Relaxed crystal structures

SrMg2O3 (Immm), relaxed in PBE0:
{"group": "Immm", "cell": {"a": 3.351, "b": 4.136, "c": 10.543}, "sites": [["Sr", "2a", 0, 0, 0], ["Mg", "4i", 0, 0, 0.3105], ["O", "2c", 0.5, 0.5, 0], ["O", "4j", 0.5, 0, 0.2013]]}

Sr7Mg16PtO24 (Fmm2), relaxed in PBE0:
{"group": "Fmm2", "cell": {"a": 8.311, "b": 20.934, "c": 13.69}, "sites": [["Sr", "4a", 0, 0, 0], ["Sr", "4a", 0, 0, 0.2262], ["Sr", "4a", 0, 0, 0.4953], ["Sr", "8b", 0.25, 0.25, 0.0843], ["Sr", "8b", 0.25, 0.25, 0.3332], ["Mg", "8c", 0, 0.153, 0.7075], ["Mg", "8c", 0, 0.1542, 0.9615], ["Mg", "8c", 0, 0.1562, 0.2107], ["Mg", "8c", 0, 0.1556, 0.4572], ["Mg", "16e", 0.2451, 0.095, 0.5898], ["Mg", "16e", 0.2478, 0.095, 0.3343], ["Pt", "4a", 0, 0, 0.805], ["O", "8c", 0, 0.098, 0.8312], ["O", "8c", 0, 0.1004, 0.3343], ["O", "8c", 0, 0.1035, 0.0887], ["O", "8c", 0, 0.1071, 0.5804], ["O", "8c", 0, 0.2491, 0.7089], ["O", "8c", 0, 0.2495, 0.9564], ["O", "8d", 0.246, 0, 0.0815], ["O", "8d", 0.2456, 0, 0.823], ["O", "16e", 0.2464, 0.1473, 0.9585], ["O", "16e", 0.2499, 0.1498, 0.7121]]}

KSr7Mg16O24 (Cm), relaxed in PBE0:
{"group": "Cm", "cell": {"a": 8.288, "b": 21.068, "c": 7.918, "beta": 121.55}, "sites": [["K", "2a", 0, 0, 0], ["Sr", "2a", 0.2148, 0, 0.4733], ["Sr", "2a", 0.482, 0, 0.0054], ["Sr", "2a", 0.7514, 0, 0.4986], ["Sr", "4b", 0.1142, 0.2488, 0.7457], ["Sr", "4b", 0.3647, 0.25, 0.2459], ["Mg", "4b", 0.113, 0.0935, 0.745], ["Mg", "4b", 0.1153, 0.4013, 0.7455], ["Mg", "4b", 0.2384, 0.3444, 0.4942], ["Mg", "4b", 0.2401, 0.1555, 0.4973], ["Mg", "4b", 0.3636, 0.4049, 0.2442], ["Mg", "4b", 0.365, 0.0947, 0.2497], ["Mg", "4b", 0.4896, 0.1554, 0.9959], ["Mg", "4b", 0.4899, 0.3463, 0.9962], ["O", "2a", 0.1189, 0, 0.7334], ["O", "2a", 0.3859, 0, 0.2676], ["O", "2a", 0.6104, 0, 0.7487], ["O", "2a", 0.8588, 0, 0.2557], ["O", "4b", 0.1136, 0.3974, 0.2444], ["O", "4b", 0.1168, 0.1028, 0.2517], ["O", "4b", 0.2381, 0.1474, 0.9933], ["O", "4b", 0.2398, 0.25, 0.4968], ["O", "4b", 0.24, 0.3502, 0.9959], ["O", "4b", 0.3575, 0.3996, 0.7394], ["O", "4b", 0.3698, 0.0991, 0.7467], ["O", "4b", 0.4893, 0.1508, 0.4961], ["O", "4b", 0.4891, 0.2504, 0.9947], ["O", "4b", 0.491, 0.3511, 0.4988]]}

Sr7Mg16CdO24 (Fmm2), relaxed in r2SCAN:
{"group": "Fmm2", "cell": {"a": 8.261, "b": 21.085, "c": 13.335}, "sites": [["Sr", "4a", 0, 0, 0], ["Sr", "4a", 0, 0, 0.2532], ["Sr", "4a", 0, 0, 0.5116], ["Sr", "8b", 0.25, 0.25, 0.1309], ["Sr", "8b", 0.25, 0.25, 0.3804], ["Mg", "8c", 0, 0.1545, 0.5047], ["Mg", "8c", 0, 0.1553, 0.0064], ["Mg", "8c", 0, 0.1551, 0.2554], ["Mg", "8c", 0, 0.1548, 0.7554], ["Mg", "16e", 0.2472, 0.0945, 0.8776], ["Mg", "16e", 0.2488, 0.0942, 0.6311], ["Cd", "4a", 0, 0, 0.7581], ["O", "8c", 0, 0.0976, 0.38], ["O", "8c", 0, 0.0998, 0.1309], ["O", "8c", 0, 0.0996, 0.6314], ["O", "8c", 0, 0.1023, 0.8811], ["O", "8c", 0, 0.25, 0.256], ["O", "8c", 0, 0.2497, 0.5061], ["O", "8d", 0.2343, 0, 0.8659], ["O", "8d", 0.2477, 0, 0.6232], ["O", "16e", 0.249, 0.1486, 0.5049], ["O", "16e", 0.2491, 0.1503, 0.2548]]}

TlSr7Mg16O24 (Fmmm), relaxed in r2SCAN:
{"group": "Fmmm", "cell": {"a": 8.27, "b": 13.442, "c": 21.127}, "sites": [["Tl", "4a", 0, 0, 0], ["Sr", "4b", 0, 0, 0.5], ["Sr", "8h", 0, 0.2459, 0], ["Sr", "16k", 0.25, 0.1249, 0.25], ["Mg", "8i", 0, 0, 0.1547], ["Mg", "8i", 0, 0, 0.3448], ["Mg", "16m", 0, 0.2485, 0.3444], ["Mg", "32p", 0.2487, 0.1245, 0.095], ["O", "8c", 0, 0.25, 0.25], ["O", "8i", 0, 0, 0.25], ["O", "16j", 0.25, 0.25, 0.1494], ["O", "16m", 0, 0.1244, 0.3998], ["O", "16m", 0, 0.1271, 0.1026], ["O", "16n", 0.2499, 0, 0.3506], ["O", "16o", 0.2493, 0.3726, 0]]}

Sr7Mg16GaO24 (Fmm2), relaxed in r2SCAN:
{"group": "Fmm2", "cell": {"a": 13.402, "b": 21.074, "c": 8.303}, "sites": [["Sr", "4a", 0, 0, 0], ["Sr", "8d", 0.2393, 0, 0.4844], ["Sr", "16e", 0.1248, 0.249, 0.2358], ["Mg", "8c", 0, 0.1533, 0.4846], ["Mg", "8c", 0, 0.1553, 0.9857], ["Mg", "16e", 0.1252, 0.093, 0.2387], ["Mg", "16e", 0.1247, 0.0975, 0.7361], ["Mg", "16e", 0.2486, 0.1556, 0.9866], ["Ga", "4a", 0, 0, 0.5705], ["O", "8b", 0.25, 0.25, 0.4863], ["O", "8c", 0, 0.1476, 0.2348], ["O", "8c", 0, 0.1506, 0.7351], ["O", "8c", 0, 0.2496, 0.485], ["O", "8d", 0.1067, 0, 0.7241], ["O", "8d", 0.1439, 0, 0.2216], ["O", "16e", 0.1244, 0.1, 0.9825], ["O", "16e", 0.1275, 0.1017, 0.4885], ["O", "16e", 0.2489, 0.1497, 0.2364]]}

Sr7Mg16NiO24 (P1), relaxed in PBE0:
{"group": "P1", "cell": {"a": 7.841, "b": 11.342, "c": 7.868, "alpha": 100.53, "beta": 116.23, "gamma": 102.14}, "sites": [["Ni", "1a", 0.0093, 0.2894, 0.8503], ["Sr", "1a", 0.1867, 0.7547, 0.815], ["Sr", "1a", 0.5584, 0.2476, 0.4223], ["Sr", "1a", 0.6881, 0.7507, 0.3162], ["Sr", "1a", 0.3034, 0.2459, 0.6862], ["Sr", "1a", 0.4385, 0.7517, 0.5652], ["Sr", "1a", 0.8315, 0.2462, 0.1718], ["Sr", "1a", 0.9364, 0.7539, 0.0625], ["Mg", "1a", 0.213, 0.5604, 0.0972], ["Mg", "1a", 0.0224, 0.4446, 0.6494], ["Mg", "1a", 0.4106, 0.9402, 0.2826], ["Mg", "1a", 0.8464, 0.0584, 0.4673], ["Mg", "1a", 0.7145, 0.5628, 0.5946], ["Mg", "1a", 0.5238, 0.4321, 0.1551], ["Mg", "1a", 0.9143, 0.9463, 0.7856], ["Mg", "1a", 0.3471, 0.0638, 0.9632], ["Mg", "1a", 0.4635, 0.5596, 0.8419], ["Mg", "1a", 0.279, 0.4374, 0.4051], ["Mg", "1a", 0.6572, 0.9383, 0.0327], ["Mg", "1a", 0.0957, 0.0639, 0.2126], ["Mg", "1a", 0.9609, 0.5614, 0.343], ["Mg", "1a", 0.7819, 0.4441, 0.9092], ["Mg", "1a", 0.1623, 0.9395, 0.5298], ["Mg", "1a", 0.6059, 0.0605, 0.7171], ["O", "1a", 0.3115, 0.7503, 0.1895], ["O", "1a", 0.9398, 0.2509, 0.5684], ["O", "1a", 0.0927, 0.0468, 0.7043], ["O", "1a", 0.1687, 0.954, 0.0398], ["O", "1a", 0.2537, 0.4306, 0.9099], ["O", "1a", 0.9635, 0.554, 0.8389], ["O", "1a", 0.8118, 0.7525, 0.6912], ["O", "1a", 0.4754, 0.2497, 0.0504], ["O", "1a", 0.5929, 0.0489, 0.2131], ["O", "1a", 0.6655, 0.9488, 0.5364], ["O", "1a", 0.7826, 0.4533, 0.4175], ["O", "1a", 0.4596, 0.548, 0.3351], ["O", "1a", 0.5575, 0.7482, 0.94], ["O", "1a", 0.1937, 0.2507, 0.3305], ["O", "1a", 0.3495, 0.0533, 0.4663], ["O", "1a", 0.4161, 0.9505, 0.7859], ["O", "1a", 0.5371, 0.451, 0.6685], ["O", "1a", 0.2122, 0.5479, 0.5906], ["O", "1a", 0.0604, 0.7493, 0.4368], ["O", "1a", 0.7401, 0.2557, 0.8044], ["O", "1a", 0.8351, 0.045, 0.9613], ["O", "1a", 0.9174, 0.9506, 0.2867], ["O", "1a", 0.0315, 0.4558, 0.169], ["O", "1a", 0.6979, 0.5464, 0.0833]]}

Sr7Mg16CrO24 (Cm), relaxed in r2SCAN:
{"group": "Cm", "cell": {"a": 8.312, "b": 13.321, "c": 11.3, "beta": 111.08}, "sites": [["Sr", "2a", 0, 0, 0], ["Sr", "4b", 0.0004, 0.1246, 0.5078], ["Sr", "4b", 0.4905, 0.2389, 0.9971], ["Sr", "4b", 0.4919, 0.1249, 0.5047], ["Mg", "2a", 0.1533, 0, 0.3158], ["Mg", "2a", 0.3406, 0, 0.6999], ["Mg", "2a", 0.6511, 0, 0.3175], ["Mg", "2a", 0.8374, 0, 0.6933], ["Mg", "4b", 0.1434, 0.3778, 0.8127], ["Mg", "4b", 0.1522, 0.2515, 0.3113], ["Mg", "4b", 0.1528, 0.1252, 0.816], ["Mg", "4b", 0.3371, 0.1232, 0.187], ["Mg", "4b", 0.3367, 0.2528, 0.6907], ["Mg", "4b", 0.352, 0.3734, 0.1974], ["Cr", "2a", 0.6095, 0, 0.0603], ["O", "2a", 0.0933, 0, 0.7061], ["O", "2a", 0.2448, 0, 0.5054], ["O", "2a", 0.3952, 0, 0.3015], ["O", "2a", 0.5912, 0, 0.701], ["O", "2a", 0.7449, 0, 0.5041], ["O", "2a", 0.8972, 0, 0.3061], ["O", "4b", 0.0922, 0.25, 0.702], ["O", "4b", 0.0961, 0.3816, 0.1945], ["O", "4b", 0.0965, 0.1247, 0.2054], ["O", "4b", 0.2304, 0.1404, 0.0021], ["O", "4b", 0.2342, 0.3908, 0.0057], ["O", "4b", 0.2437, 0.2528, 0.4998], ["O", "4b", 0.3893, 0.3759, 0.8035], ["O", "4b", 0.3898, 0.1296, 0.7965], ["O", "4b", 0.3958, 0.2478, 0.2989]]}

Sr7Mg16TiO24 (Fmm2), relaxed in r2SCAN:
{"group": "Fmm2", "cell": {"a": 8.266, "b": 21.039, "c": 13.275}, "sites": [["Sr", "4a", 0, 0, 0], ["Sr", "4a", 0, 0, 0.2509], ["Sr", "4a", 0, 0, 0.5133], ["Sr", "8b", 0.25, 0.25, 0.1278], ["Sr", "8b", 0.25, 0.25, 0.3772], ["Mg", "8c", 0, 0.154, 0.5019], ["Mg", "8c", 0, 0.1543, 0.7524], ["Mg", "8c", 0, 0.1546, 0.0023], ["Mg", "8c", 0, 0.1554, 0.2527], ["Mg", "16e", 0.2478, 0.0937, 0.874], ["Mg", "16e", 0.249, 0.0939, 0.6289], ["Ti", "4a", 0, 0, 0.7659], ["O", "8c", 0, 0.0967, 0.377], ["O", "8c", 0, 0.0984, 0.6297], ["O", "8c", 0, 0.0986, 0.8759], ["O", "8c", 0, 0.1003, 0.1282], ["O", "8c", 0, 0.2498, 0.5025], ["O", "8c", 0, 0.2496, 0.7531], ["O", "8d", 0.2281, 0, 0.8579], ["O", "8d", 0.2498, 0, 0.6202], ["O", "16e", 0.2494, 0.1481, 0.5014], ["O", "16e", 0.2491, 0.1509, 0.2523]]}

NaSr7Mg16O24 (Cm), relaxed in PBE0:
{"group": "Cm", "cell": {"a": 8.285, "b": 21.033, "c": 7.874, "beta": 121.69}, "sites": [["Na", "2a", 0, 0, 0], ["Sr", "2a", 0.1934, 0, 0.47], ["Sr", "2a", 0.4623, 0, 0.0057], ["Sr", "2a", 0.7331, 0, 0.5026], ["Sr", "4b", 0.0951, 0.249, 0.7475], ["Sr", "4b", 0.3451, 0.25, 0.2469], ["Mg", "4b", 0.0945, 0.0933, 0.7482], ["Mg", "4b", 0.0972, 0.4021, 0.7488], ["Mg", "4b", 0.2194, 0.3448, 0.4959], ["Mg", "4b", 0.2206, 0.1551, 0.4982], ["Mg", "4b", 0.3444, 0.0944, 0.249], ["Mg", "4b", 0.3438, 0.4056, 0.2432], ["Mg", "4b", 0.4701, 0.1555, 0.9971], ["Mg", "4b", 0.4704, 0.3468, 0.9975], ["O", "2a", 0.0989, 0, 0.7434], ["O", "2a", 0.3576, 0, 0.2612], ["O", "2a", 0.5945, 0, 0.7517], ["O", "2a", 0.8408, 0, 0.2555], ["O", "4b", 0.0939, 0.3982, 0.2455], ["O", "4b", 0.0965, 0.1014, 0.2505], ["O", "4b", 0.219, 0.1484, 0.9946], ["O", "4b", 0.2202, 0.3495, 0.9971], ["O", "4b", 0.2206, 0.25, 0.4982], ["O", "4b", 0.3399, 0.4015, 0.7441], ["O", "4b", 0.3501, 0.0985, 0.7481], ["O", "4b", 0.4704, 0.1503, 0.4978], ["O", "4b", 0.4697, 0.2506, 0.9962], ["O", "4b", 0.4713, 0.3516, 0.5]]}

Sr7Mg16InO24 (Fmm2), relaxed in PBE0:
{"group": "Fmm2", "cell": {"a": 13.408, "b": 21.072, "c": 8.287}, "sites": [["Sr", "4a", 0, 0, 0], ["Sr", "8d", 0.2446, 0, 0.4904], ["Sr", "16e", 0.1248, 0.2493, 0.2426], ["Mg", "8c", 0, 0.1542, 0.4917], ["Mg", "8c", 0, 0.1554, 0.9925], ["Mg", "16e", 0.1248, 0.0933, 0.2444], ["Mg", "16e", 0.1246, 0.0964, 0.743], ["Mg", "16e", 0.2489, 0.1555, 0.9932], ["In", "4a", 0, 0, 0.5389], ["O", "8b", 0.25, 0.25, 0.493], ["O", "8c", 0, 0.1484, 0.242], ["O", "8c", 0, 0.1503, 0.7419], ["O", "8c", 0, 0.2497, 0.492], ["O", "8d", 0.1137, 0, 0.7346], ["O", "8d", 0.1395, 0, 0.2313], ["O", "16e", 0.1244, 0.1004, 0.9904], ["O", "16e", 0.1264, 0.1011, 0.4944], ["O", "16e", 0.2492, 0.1494, 0.243]]}

Sr7Mg16VO24 (P1), relaxed in PBE0:
{"group": "P1", "cell": {"a": 7.834, "b": 11.339, "c": 7.851, "alpha": 100.81, "beta": 116.19, "gamma": 101.78}, "sites": [["V", "1a", 0.02, 0.2918, 0.8868], ["Sr", "1a", 0.1862, 0.754, 0.8131], ["Sr", "1a", 0.5579, 0.2478, 0.4299], ["Sr", "1a", 0.6903, 0.7515, 0.3167], ["Sr", "1a", 0.3006, 0.2453, 0.6893], ["Sr", "1a", 0.4405, 0.7515, 0.5662], ["Sr", "1a", 0.8234, 0.2457, 0.1799], ["Sr", "1a", 0.9363, 0.7538, 0.0616], ["Mg", "1a", 0.2168, 0.5631, 0.0971], ["Mg", "1a", 0.0242, 0.4425, 0.652], ["Mg", "1a", 0.4099, 0.9403, 0.2834], ["Mg", "1a", 0.8464, 0.0593, 0.4719], ["Mg", "1a", 0.716, 0.5627, 0.594], ["Mg", "1a", 0.5263, 0.4344, 0.1572], ["Mg", "1a", 0.913, 0.946, 0.7861], ["Mg", "1a", 0.3428, 0.0629, 0.9647], ["Mg", "1a", 0.462, 0.5585, 0.8421], ["Mg", "1a", 0.2806, 0.436, 0.4054], ["Mg", "1a", 0.6568, 0.9387, 0.0335], ["Mg", "1a", 0.0941, 0.0639, 0.2145], ["Mg", "1a", 0.964, 0.5587, 0.3406], ["Mg", "1a", 0.7786, 0.4436, 0.9057], ["Mg", "1a", 0.1614, 0.9382, 0.5292], ["Mg", "1a", 0.6022, 0.0607, 0.7182], ["O", "1a", 0.3128, 0.7509, 0.1894], ["O", "1a", 0.9404, 0.2503, 0.5817], ["O", "1a", 0.0909, 0.0434, 0.7041], ["O", "1a", 0.1664, 0.9527, 0.0404], ["O", "1a", 0.2649, 0.439, 0.9117], ["O", "1a", 0.9632, 0.5545, 0.8394], ["O", "1a", 0.8128, 0.7524, 0.6901], ["O", "1a", 0.4592, 0.2496, 0.0549], ["O", "1a", 0.5923, 0.0504, 0.2151], ["O", "1a", 0.664, 0.9485, 0.5375], ["O", "1a", 0.7848, 0.4511, 0.4157], ["O", "1a", 0.461, 0.5491, 0.3369], ["O", "1a", 0.558, 0.7477, 0.9389], ["O", "1a", 0.1884, 0.25, 0.3335], ["O", "1a", 0.3461, 0.0521, 0.466], ["O", "1a", 0.4158, 0.9502, 0.7876], ["O", "1a", 0.5374, 0.4514, 0.6663], ["O", "1a", 0.2098, 0.5462, 0.5858], ["O", "1a", 0.0622, 0.7475, 0.4345], ["O", "1a", 0.7264, 0.2547, 0.8075], ["O", "1a", 0.8353, 0.0478, 0.963], ["O", "1a", 0.915, 0.9499, 0.2864], ["O", "1a", 0.0337, 0.4462, 0.1579], ["O", "1a", 0.7034, 0.5457, 0.085]]}

Sr7Mg16HgO24 (Fmm2), relaxed in PBE0:
{"group": "Fmm2", "cell": {"a": 8.259, "b": 21.083, "c": 13.368}, "sites": [["Sr", "4a", 0, 0, 0], ["Sr", "4a", 0, 0, 0.2527], ["Sr", "4a", 0, 0, 0.5136], ["Sr", "8b", 0.25, 0.25, 0.1315], ["Sr", "8b", 0.25, 0.25, 0.3811], ["Mg", "8c", 0, 0.1551, 0.2558], ["Mg", "8c", 0, 0.1547, 0.5047], ["Mg", "8c", 0, 0.1547, 0.7557], ["Mg", "8c", 0, 0.1558, 0.0075], ["Mg", "16e", 0.2468, 0.0949, 0.8779], ["Mg", "16e", 0.2488, 0.0942, 0.6309], ["Hg", "4a", 0, 0, 0.7602], ["O", "8c", 0, 0.0973, 0.3803], ["O", "8c", 0, 0.1002, 0.1316], ["O", "8c", 0, 0.1002, 0.6307], ["O", "8c", 0, 0.1037, 0.883], ["O", "8c", 0, 0.25, 0.2567], ["O", "8c", 0, 0.2496, 0.507], ["O", "8d", 0.234, 0, 0.864], ["O", "8d", 0.2485, 0, 0.1185], ["O", "16e", 0.2486, 0.1488, 0.5051], ["O", "16e", 0.2493, 0.1501, 0.255]]}

Sr7Mg16PdO24 (Fmm2), relaxed in PBE0:
{"group": "Fmm2", "cell": {"a": 8.3, "b": 20.937, "c": 13.626}, "sites": [["Sr", "4a", 0, 0, 0], ["Sr", "4a", 0, 0, 0.2303], ["Sr", "4a", 0, 0, 0.4995], ["Sr", "8b", 0.25, 0.25, 0.0917], ["Sr", "8b", 0.25, 0.25, 0.3408], ["Mg", "8c", 0, 0.1529, 0.7153], ["Mg", "8c", 0, 0.1544, 0.9687], ["Mg", "8c", 0, 0.156, 0.2179], ["Mg", "8c", 0, 0.1555, 0.4647], ["Mg", "16e", 0.2456, 0.0947, 0.5963], ["Mg", "16e", 0.2483, 0.0948, 0.3415], ["Pd", "4a", 0, 0, 0.8059], ["O", "8c", 0, 0.0974, 0.8398], ["O", "8c", 0, 0.0996, 0.3418], ["O", "8c", 0, 0.1028, 0.0954], ["O", "8c", 0, 0.1062, 0.588], ["O", "8c", 0, 0.2491, 0.7164], ["O", "8c", 0, 0.2496, 0.9642], ["O", "8d", 0.2433, 0, 0.8295], ["O", "8d", 0.2444, 0, 0.0862], ["O", "16e", 0.2468, 0.1476, 0.9658], ["O", "16e", 0.25, 0.1497, 0.2192]]}

Sr7Mg16HgO24 (Fmmm), no spin, relaxed in PBE0:
{"group": "Fmmm", "cell": {"a": 8.248, "b": 13.355, "c": 21.109}, "sites": [["Sr", "4a", 0, 0, 0], ["Sr", "8h", 0, 0.2563, 0], ["Sr", "16k", 0.25, 0.1248, 0.25], ["Mg", "8i", 0, 0, 0.155], ["Mg", "8i", 0, 0, 0.3451], ["Mg", "16m", 0, 0.2486, 0.1553], ["Mg", "32p", 0.2474, 0.1234, 0.4053], ["Hg", "4b", 0, 0, 0.5], ["O", "8c", 0, 0.25, 0.25], ["O", "8i", 0, 0, 0.2498], ["O", "16j", 0.25, 0.25, 0.1489], ["O", "16m", 0, 0.1245, 0.0986], ["O", "16m", 0, 0.1261, 0.3975], ["O", "16n", 0.2491, 0, 0.1502], ["O", "16o", 0.2407, 0.3776, 0]]}
